Relaxed surfaces of Ba6Bi4O (P4/mnc)

Miller indices refer to the conventional cell with roughly a = 9.3 Å, c = 10.2 Å. A slab's termination, or an adsorbate's site, needn't be the most stable one. Unless it was free, the lattice is the bulk crystal's, which may come from another functional.

A (113) slab (48 Ba, 32 Bi and 8 O atoms, net moment 2 μB), relaxed in r2SCAN+rVV10 with the first 32 atoms held:
88
Lattice="13.0716 0 0 6.5186 22.0125 0 0 0 27.6428" pbc="T T F"
Bi 8.039 0.525 11.621
Bi 11.574 0.521 11.623
Ba 13.066 11.571 11.704
Ba 2.94 5.598 11.839
Ba 5.374 15.869 12.216
Bi 9.796 10.195 12.305
O 13.072 4.572 12.365
Bi 9.794 20.961 12.424
Ba 14.217 15.287 12.514
Ba 10.131 3.545 12.89
Ba 6.524 19.585 13.025
Bi 5.032 8.619 13.108
Bi 14.569 8.623 13.106
Ba 13.06 19.67 13.192
Ba 10.138 13.694 13.33
Ba 1.153 1.969 13.698
Bi 16.326 18.293 13.79
Bi 9.806 7.05 13.916
O 13.066 12.671 13.853
Ba 5.388 1.361 14.008
Ba 15.994 11.649 14.376
Ba 13.072 5.672 14.514
Bi 8.028 16.724 14.598
Bi 11.562 16.72 14.6
Ba 6.536 5.757 14.681
Ba 16.001 21.797 14.816
Ba 11.915 10.055 15.192
Bi 3.266 4.382 15.282
O 13.06 20.771 15.341
Bi 16.336 15.147 15.4
Ba 7.686 9.474 15.49
Ba 10.12 19.744 15.867
Ba 12.901 16.576 7.976
O 7.063 1.431 8.207
Bi 10.18 18.774 8.194
Ba 9.373 1.473 8.531
Ba 5.169 13.319 8.549
Ba 6.793 17.409 8.615
Bi 14.806 6.957 8.827
Bi 4.658 6.391 8.868
Bi 16.36 16.461 8.874
Ba 12.178 21.616 9.049
Ba 8.88 11.538 9.078
Ba 6.355 3.343 9.484
O 6.4 11.132 9.484
Bi 9.656 4.868 9.628
Ba 7.745 20.946 9.655
Ba 3.993 9.678 9.869
Bi 11.453 14.23 10.025
Ba 13.079 3.588 10.127
Bi 7.963 14.559 10.291
Ba 16.794 19.436 10.523
O 6.371 18.896 10.6
Bi 3.313 1.703 10.846
Ba 7.648 7.531 10.863
Ba 12.002 7.159 11.088
Bi 16.391 12.879 11.263
Ba 9.852 17.328 11.377
Ba 6.509 11.644 11.877
Ba 13.043 13.74 16.047
Ba 6.554 13.825 15.984
Bi 7.764 2.729 16.13
Ba 3.263 7.861 16.234
Bi 11.888 2.836 16.275
Bi 9.707 12.481 16.518
Ba 14.08 18.263 16.644
Ba 5.461 17.811 16.883
Bi 3.262 1.256 16.967
Ba 9.358 5.823 17.147
O 6.685 6.442 17.088
Bi 4.908 10.755 17.394
Ba 9.646 15.949 17.642
Ba 12.938 21.725 17.624
Bi 14.882 11.027 17.756
Ba 5.334 4.302 18.012
Bi 16.553 20.504 18.104
Ba 1.396 3.895 18.246
Ba 6.798 21.846 18.225
O 6.385 14.008 18.405
Ba 9.803 1.84 18.648
Ba 17.069 13.825 18.709
Bi 9.798 8.875 18.759
Bi 8.312 18.885 18.856
Bi 11.377 18.672 18.991
Ba 6.301 7.882 19.071
Ba 7.772 12.158 19.259
Bi 2.96 6.625 19.553
Ba 13.255 8.653 19.744

A (113) slab (72 Ba, 48 Bi and 12 O atoms), relaxed in r2SCAN+rVV10 with the first 33 atoms held:
132
Lattice="13.0716 0 0 6.5186 22.0125 0 0 0 33.5958" pbc="T T F"
Bi 8.028 16.724 14.598
Bi 11.562 16.72 14.6
Ba 6.536 5.757 14.681
Ba 16.001 21.797 14.816
Ba 11.915 10.055 15.192
Bi 3.266 4.382 15.282
O 13.06 20.771 15.341
Bi 16.336 15.147 15.4
Ba 7.686 9.474 15.49
Ba 10.12 19.744 15.867
Ba 13.066 13.772 16.002
Bi 8.039 2.809 16.083
Bi 11.574 2.805 16.085
Ba 6.53 13.857 16.169
Ba 3.608 7.88 16.306
Ba 14.214 18.168 16.674
O 6.536 6.858 16.829
Bi 9.796 12.479 16.766
Bi 3.276 1.236 16.893
Ba 5.377 17.56 16.985
Ba 9.464 5.835 17.353
Ba 13.06 21.871 17.49
Bi 5.032 10.906 17.576
Bi 14.569 10.91 17.574
Ba 6.524 21.956 17.657
Ba 9.47 15.984 17.792
Ba 5.385 4.242 18.169
O 6.53 14.957 18.318
Bi 16.326 20.581 18.258
Bi 9.806 9.334 18.377
Ba 1.156 3.66 18.467
Ba 16.661 13.931 18.843
Ba 6.536 7.958 18.978
Ba 12.834 16.597 7.919
O 7.102 1.4 8.207
Bi 10.184 18.802 8.222
Ba 9.433 1.48 8.498
Ba 5.044 13.364 8.633
Ba 6.775 17.438 8.645
Bi 14.828 7.041 8.826
Bi 4.61 6.312 8.953
Ba 8.778 11.605 9.007
Bi 16.241 16.548 9.003
Ba 12.224 21.624 9.091
Ba 6.41 3.352 9.428
O 6.305 11.215 9.451
Bi 9.712 4.841 9.551
Ba 7.829 21.057 9.597
Ba 3.997 9.66 9.89
Ba 13.186 3.695 10.016
Bi 11.473 14.246 10.044
Bi 7.885 14.599 10.36
O 6.402 19.05 10.476
Ba 16.837 19.571 10.534
Ba 7.673 7.424 10.834
Bi 3.392 1.817 10.885
Ba 12.064 7.12 11.115
Bi 16.327 12.811 11.378
Ba 9.863 17.298 11.403
Bi 11.721 0.678 11.453
Bi 8.123 0.473 11.623
Ba 13.09 11.517 11.698
Ba 6.51 11.627 11.874
Ba 2.874 5.575 11.983
Bi 9.763 10.033 12.057
Ba 14.313 15.549 12.125
O 13.304 4.85 12.173
Ba 5.169 15.745 12.313
Bi 9.763 21.141 12.492
Ba 9.964 3.48 12.832
Ba 6.599 19.567 12.903
Bi 5.061 8.59 13.101
Ba 13.081 19.69 13.166
Bi 14.625 8.606 13.257
Ba 10.262 13.546 13.363
Ba 1.169 1.949 13.724
Bi 16.403 18.362 13.835
Bi 9.809 7.02 13.916
Ba 5.47 1.417 14.013
O 12.621 12.402 13.987
Ba 13.061 5.645 14.5
Ba 16.1 11.547 14.527
Ba 9.977 2.161 19.129
Bi 7.946 19.032 19.076
Bi 11.571 18.985 19.088
Ba 13.073 8.073 19.208
O 0.486 1.257 19.695
Ba 7.688 12.239 19.727
Bi 3.244 6.684 19.756
Bi 16.25 17.376 19.824
Ba 11.765 11.832 19.925
Ba 2.854 0.139 20.251
Bi 11.562 5.043 20.371
Bi 7.964 5.052 20.479
Ba 6.503 16.019 20.462
Ba 13.002 16.108 20.7
Ba 3.153 10.274 20.791
Bi 9.803 14.758 21.103
Ba 14.353 19.949 21.355
Ba 18.305 20.126 21.429
O 12.824 8.706 21.547
Bi 3.294 3.66 21.621
Ba 10.155 8.048 21.731
Ba 6.557 2.136 21.9
Ba 13.085 2.129 21.927
Bi 14.217 12.983 22.058
Ba 9.739 18.273 22.147
Bi 5.304 13.173 22.204
Bi 9.795 0.862 22.335
Ba 13.996 6.57 22.615
Ba 5.441 6.259 22.803
Bi 9.735 11.562 22.915
Ba 15.858 16.073 23.067
O 13.231 16.642 23.139
Bi 11.491 21.095 23.298
Ba 9.545 4.248 23.519
Ba 12.867 9.961 23.648
Bi 8.394 21.42 23.685
Ba 11.813 14.578 23.962
Bi 3.433 8.903 24.081
Ba 7.913 14.267 24.098
O 6.565 2.295 24.333
Ba 6.78 10.195 24.265
Ba 16.275 12.204 24.615
Bi 16.446 19.152 24.598
Ba 4.177 2.14 24.743
Bi 8.266 7.212 24.752
Bi 11.28 6.887 24.971
Ba 12.852 18.212 24.982
Ba 7.954 0.435 25.117
Bi 9.514 16.954 25.468
Ba 6.803 19.026 25.712

A (311) slab (48 Ba, 32 Bi and 8 O atoms, net moment 0.6 μB), relaxed in r2SCAN+rVV10 with the first 33 atoms held:
88
Lattice="13.6358 0 0 -5.135 22.3864 0 0 0 27.236" pbc="T T F"
Ba 1.965 20.371 11.747
Ba 5.411 16.292 11.818
Bi -1.577 20.699 12.131
Ba 8.77 4.316 12.173
Ba 5.595 12.342 12.221
Ba 1.207 1.033 12.274
Bi 12.627 3.866 12.365
Ba 5.959 7.765 12.386
Bi 9.501 7.838 12.889
O 7.932 21.93 12.949
Bi -2.138 13.636 13.009
Ba 1.404 13.708 13.511
Bi 8.372 17.608 13.533
Ba 6.156 20.441 13.624
Ba 1.767 9.132 13.676
Ba -1.407 17.157 13.725
Bi 8.94 0.774 13.766
Ba 1.952 5.181 14.08
Ba 5.398 1.103 14.151
Bi 5.808 4.742 14.293
O -0.009 7.643 14.352
Bi 7.81 10.544 14.41
Ba -1.969 10.104 14.624
Ba 8.22 14.182 14.553
Bi 4.679 14.511 14.937
Ba 11.851 6.153 15.027
Ba -3.745 20.514 14.979
Ba 2.328 17.231 15.079
Ba 12.215 1.577 15.192
Bi 0.111 20.064 15.171
Bi 2.12 1.65 15.695
Bi 4.118 7.447 15.814
O 0.552 15.742 15.755
Ba 2.781 21.075 7.936
Ba 8.084 3.933 8.192
Bi 10.302 13.788 8.263
Ba 3.365 16.763 8.687
Ba 6.726 13.53 8.789
Bi 6.865 17.578 8.796
O 0.722 20.246 8.757
Bi 0.893 0.712 8.861
Ba -0.838 22.307 9.054
Ba 0.762 4.141 9.183
Bi 11.103 4.805 9.414
Ba 2.949 10.104 9.413
Ba -0.754 18.475 9.401
Ba 8.567 7.382 9.474
Bi 6.434 10.073 9.697
Ba -0.257 13.87 9.844
Bi 3.315 13.602 9.866
Bi 7.306 1.338 10.112
O 7.235 5.353 10.057
Bi 5.073 19.647 10.235
Ba 11.085 1.068 10.744
Ba 5.127 4.303 10.731
Ba 8.648 20.171 10.731
Bi 2.666 6.826 10.848
Ba 9.149 15.491 10.885
Ba 9.613 11.28 11.08
Bi -0.289 10.835 11.421
O 7.13 14.114 11.372
Ba -0.847 7.346 11.484
Bi 1.382 16.861 11.554
Ba 7.723 7.39 16.23
Ba -1.204 14.091 16.322
Bi -3.813 17.031 16.302
Bi 1.153 11.454 16.378
Ba 4.95 10.761 16.481
Ba 7.931 2.69 16.6
O 5.764 1.519 16.746
Ba 3.319 21.099 16.934
Ba 0.756 7.964 17.126
Bi 0.582 4.083 17.181
Bi 6.86 20.993 17.155
Ba 4.357 3.949 17.299
Ba 6.366 17.446 17.306
Bi 6.191 13.887 17.581
Ba -0.369 17.611 17.566
Ba 4.442 0 17.815
Bi 10.959 8.089 17.759
Ba 2.703 14.419 17.808
O 6.628 9.403 18.008
Ba 8.551 10.74 18.021
Bi 10.576 1.07 18.363
Bi 2.914 17.904 18.432
Bi 7.373 5.077 19.011
Ba 10.866 4.698 19.085
Ba 5.454 7.822 19.279

A (201) slab (72 Ba, 48 Bi and 12 O atoms, net moment 2 μB), relaxed in r2SCAN+rVV10 with the first 52 atoms held:
132
Lattice="18.4715 0 0 -9.2422 22.0906 0 0 0 28.453" pbc="T T F"
Ba -1.723 12.262 12.098
Ba 7.513 12.262 12.098
Ba 4.621 9.54 12.236
Ba 13.857 9.54 12.236
Ba 0 20.415 12.157
Ba 9.236 20.415 12.157
Ba -6.341 17.694 12.295
Ba 2.895 17.694 12.295
Ba 1.259 6.45 12.726
Ba 10.495 6.45 12.726
Bi 3.376 3.491 13.16
Bi 12.612 3.491 13.16
O -4.615 11.733 13.246
O 4.621 11.733 13.246
Bi 1.249 14.533 13.157
Bi 10.485 14.533 13.157
Bi -1.243 8.933 13.335
Bi 7.993 8.933 13.335
Bi -3.37 19.975 13.332
Bi 5.866 19.975 13.332
Ba -1.253 17.016 13.766
Ba 7.983 17.016 13.766
Ba 6.348 5.772 14.197
Ba 15.583 5.772 14.197
Ba 0.006 3.05 14.335
Ba 9.242 3.05 14.335
Ba -4.615 13.926 14.256
Ba 4.621 13.926 14.256
Ba 1.729 11.204 14.394
Ba 10.965 11.204 14.394
Ba -5.873 22.05 14.826
Ba 3.363 22.05 14.826
O 0.006 5.243 15.345
O 9.242 5.243 15.345
Bi 3.376 8.043 15.257
Bi 12.612 8.043 15.257
Bi -7.986 19.093 15.257
Bi 1.249 19.093 15.257
Bi 5.872 2.443 15.433
Bi 15.108 2.443 15.433
Bi -1.243 13.484 15.432
Bi 7.993 13.484 15.432
Ba -3.357 10.527 15.864
Ba 5.879 10.527 15.864
Ba -1.723 21.373 16.296
Ba 7.513 21.373 16.296
Ba 0.006 7.436 16.355
Ba 9.242 7.436 16.355
Ba -4.615 18.651 16.434
Ba 4.621 18.651 16.434
Ba 2.901 4.714 16.493
Ba 12.137 4.714 16.493
Ba 4.821 0.695 7.741
Ba 14.035 0.688 7.941
Ba 7.825 3.134 8.05
Ba 11.659 8.75 8.235
Ba 2.713 8.828 8.28
O 5.45 2.829 8.44
Ba 1.227 19.206 8.807
Ba -7.978 19.324 8.808
Bi 10.49 5.524 8.898
Bi 1.346 5.71 9.044
Bi -3.909 10.251 8.991
Bi -5.526 16.271 9.039
Bi 7.87 21.712 9.016
Bi -1.236 21.839 8.964
Bi 5.642 10.358 9.063
Bi 3.671 16.187 9.058
O 13.544 2.376 9.481
Ba 0.867 2.233 9.807
Ba 13.873 4.707 9.817
Ba 7.845 7.841 9.844
Ba 4.523 4.547 9.894
Ba -1.314 7.974 9.853
Ba 5.884 18.972 10.002
Ba -3.372 19.111 10.005
Ba 0.094 15.879 10.168
Ba 9.369 15.929 10.159
Ba 11.063 2.131 10.267
Bi -6.111 21.541 10.473
Ba 3.521 12.862 10.597
Ba 12.718 12.893 10.614
Bi 3.195 21.074 10.632
Bi 1.164 10.168 11.036
O 0.334 18.175 10.954
O 9.702 18.206 10.96
Bi 7.896 4.413 11.241
Bi -1.383 4.5 11.214
Bi 10.29 9.944 11.212
Bi -3.434 15.588 11.226
Bi 5.835 15.556 11.214
Ba 15.009 1.312 11.631
Ba 5.895 1.229 11.779
Ba 1.135 15.713 17.003
Ba 10.357 15.676 17.053
Bi 1.205 1.443 17.344
Bi 10.4 1.402 17.307
Bi 5.669 7.147 17.269
Bi 3.295 12.577 17.4
Bi 15.031 6.869 17.497
Bi 12.581 12.481 17.539
O -4.308 20.919 17.601
O 4.94 20.932 17.6
Ba -1.122 4.133 18.001
Ba 8.095 4.108 18.003
Bi -1.415 17.993 17.975
Bi 7.848 18.026 17.988
Ba 4.722 1.092 18.431
Ba 13.927 1.118 18.422
Ba -3.055 14.929 18.605
Ba 6.152 15.013 18.572
Ba -7.892 20.112 18.588
Ba 1.319 20.102 18.583
Ba 12.478 8.907 18.728
Ba -0.065 12.35 18.732
Ba 9.045 12.314 18.801
Ba 3.362 8.998 18.951
O -0.402 14.621 19.211
O 8.861 14.622 19.194
Bi 10.33 6.356 19.347
Bi 5.558 11.647 19.259
Bi -3.556 11.448 19.396
Bi 8.307 0.771 19.513
Bi 17.543 0.8 19.509
Bi -5.887 17.288 19.505
Bi 3.342 17.313 19.502
Bi 0.851 6.705 19.589
Ba -3.433 19.842 19.781
Ba 5.801 19.871 19.776
Ba -2.067 8.256 20.229
Ba 0.242 16.33 20.669
Ba 9.472 16.322 20.681
